Relaxed surfaces of PdRhSi2 (P21/c)

Miller indices refer to the conventional cell with roughly a = 11.8 Å, b = 5.5 Å, c = 7.0 Å, beta = 93.5°. A slab's termination, or an adsorbate's site, needn't be the most stable one. Unless it was free, the lattice is the bulk crystal's, which may come from another functional.

A (100) slab (8 Pd, 8 Rh and 16 Si atoms), relaxed in RPBE:
32
Lattice="5.6104 0 0 0 7.1318 0 0 0 25.039" pbc="T T F"
Si 3.746 0.822 7.405
Si 4.669 4.388 7.405
Pd 2.807 2.965 8.108
Pd 5.609 6.531 8.108
Pd 5.551 2.267 8.288
Pd 2.864 5.833 8.288
Si 1.776 0.822 9.067
Si 1.029 4.388 9.067
Si 3.835 2.333 10.263
Si 4.581 5.899 10.263
Rh 0.001 0.848 10.947
Rh 2.805 4.414 10.947
Rh 2.8 0.302 11.207
Rh 0.005 3.868 11.207
Si 1.767 2.369 11.967
Si 1.038 5.935 11.967
Si 4.573 0.303 13.072
Si 3.843 3.869 13.072
Rh 5.605 2.37 13.832
Rh 2.811 5.936 13.832
Rh 2.806 1.824 14.092
Rh 5.61 5.39 14.092
Si 1.03 0.339 14.776
Si 1.775 3.905 14.776
Si 4.582 1.851 15.972
Si 3.834 5.417 15.972
Pd 2.746 0.406 16.751
Pd 0.059 3.972 16.751
Pd 2.803 3.273 16.931
Pd 0.002 6.839 16.931
Si 0.941 1.85 17.634
Si 1.864 5.416 17.634

A (100) slab with H added as an adsorbate (1 H, 8 Pd, 8 Rh and 16 Si atoms), relaxed in RPBE with the first 22 atoms held:
33
Lattice="5.6104 0 0 0 7.1318 0 0 0 25.039" pbc="T T F"
Si 3.746 0.822 6.155
Si 4.669 4.388 6.155
Pd 2.807 2.965 6.858
Pd 5.609 6.531 6.858
Pd 5.551 2.267 7.038
Pd 2.864 5.833 7.038
Si 1.776 0.822 7.817
Si 1.029 4.388 7.817
Si 3.835 2.333 9.013
Si 4.581 5.899 9.013
Rh 0.001 0.848 9.697
Rh 2.805 4.414 9.697
Rh 2.8 0.302 9.957
Rh 0.005 3.868 9.957
Si 1.767 2.369 10.717
Si 1.038 5.935 10.717
Si 4.573 0.303 11.822
Si 3.843 3.869 11.822
Rh 5.605 2.37 12.582
Rh 2.811 5.936 12.582
Rh 2.806 1.824 12.842
Rh 5.61 5.39 12.842
Si 1.036 0.338 13.51
Si 1.768 3.9 13.528
Si 3.82 5.417 14.72
Si 4.592 1.867 14.762
Pd 2.731 0.408 15.521
Pd 0.05 3.984 15.501
Pd 5.603 6.845 15.639
Pd 2.783 3.288 15.698
Si 1.847 5.426 16.334
Si 0.918 1.856 16.478
H 0.539 1.779 17.938

A (100) slab with CO added as an adsorbate (1 C, 1 O, 8 Pd, 8 Rh and 16 Si atoms), relaxed in RPBE with the first 22 atoms held:
34
Lattice="5.6104 0 0 0 7.1318 0 0 0 25.039" pbc="T T F"
Si 3.746 0.822 6.155
Si 4.669 4.388 6.155
Pd 2.807 2.965 6.858
Pd 5.609 6.531 6.858
Pd 5.551 2.267 7.038
Pd 2.864 5.833 7.038
Si 1.776 0.822 7.817
Si 1.029 4.388 7.817
Si 3.835 2.333 9.013
Si 4.581 5.899 9.013
Rh 0.001 0.848 9.697
Rh 2.805 4.414 9.697
Rh 2.8 0.302 9.957
Rh 0.005 3.868 9.957
Si 1.767 2.369 10.717
Si 1.038 5.935 10.717
Si 4.573 0.303 11.822
Si 3.843 3.869 11.822
Rh 5.605 2.37 12.582
Rh 2.811 5.936 12.582
Rh 2.806 1.824 12.842
Rh 5.61 5.39 12.842
Si 1.032 0.338 13.532
Si 1.765 3.899 13.501
Si 4.628 1.861 14.729
Si 3.849 5.454 14.727
Pd 2.782 0.437 15.523
Pd 0.065 3.98 15.535
Pd 2.829 3.289 15.649
Pd 0.02 6.882 15.713
Si 0.981 1.882 16.394
Si 1.871 5.442 16.383
C 2.523 5.333 18.117
O 2.806 5.299 19.243

A (100) slab with CO added as an adsorbate (1 C, 1 O, 8 Pd, 8 Rh and 16 Si atoms), relaxed in RPBE with the first 22 atoms held:
34
Lattice="5.6104 0 0 0 7.1318 0 0 0 25.039" pbc="T T F"
Si 3.746 0.822 6.155
Si 4.669 4.388 6.155
Pd 2.807 2.965 6.858
Pd 5.609 6.531 6.858
Pd 5.551 2.267 7.038
Pd 2.864 5.833 7.038
Si 1.776 0.822 7.817
Si 1.029 4.388 7.817
Si 3.835 2.333 9.013
Si 4.581 5.899 9.013
Rh 0.001 0.848 9.697
Rh 2.805 4.414 9.697
Rh 2.8 0.302 9.957
Rh 0.005 3.868 9.957
Si 1.767 2.369 10.717
Si 1.038 5.935 10.717
Si 4.573 0.303 11.822
Si 3.843 3.869 11.822
Rh 5.605 2.37 12.582
Rh 2.811 5.936 12.582
Rh 2.806 1.824 12.842
Rh 5.61 5.39 12.842
Si 1.02 0.342 13.502
Si 1.802 3.898 13.607
Si 4.522 1.872 14.678
Si 3.79 5.397 14.717
Pd 2.684 0.426 15.446
Pd 0.071 3.969 15.456
Pd 5.539 6.839 15.631
Pd 2.823 3.304 16.011
Si 0.823 1.831 16.382
Si 1.775 5.492 16.385
C 3.374 3.084 17.949
O 3.632 3.025 19.067
